Relaxed structures: CaI2 on ZrSe2

In the stack, the two sheets are strained by up to about 3% to share a cell.

The stack (Ca3I6Se8Zr4), relaxed in r2SCAN+rVV10:
21
Lattice="7.678 0 0 -3.839 6.6493 0 0 0 24.2857" pbc="T T F"
Se 0 2.217 7.019
Se 3.839 2.215 7.022
Se -1.918 5.541 7.021
Se 1.918 5.542 7.02
Zr -0.001 0.001 8.568
Zr -1.917 3.324 8.567
Zr 1.918 3.325 8.568
Zr 0 6.648 8.568
Se 1.914 1.113 10.109
Se 5.755 1.103 10.114
Se 0.001 4.434 10.122
Se 3.847 4.432 10.101
I 2.875 0.164 13.718
I -0.965 2.391 13.712
I 2.858 4.605 13.726
Ca 0.31 0.171 15.51
Ca 4.15 2.386 15.51
Ca 0.309 4.602 15.514
I 5.429 0.171 17.304
I 1.59 2.385 17.303
I -2.25 4.603 17.303
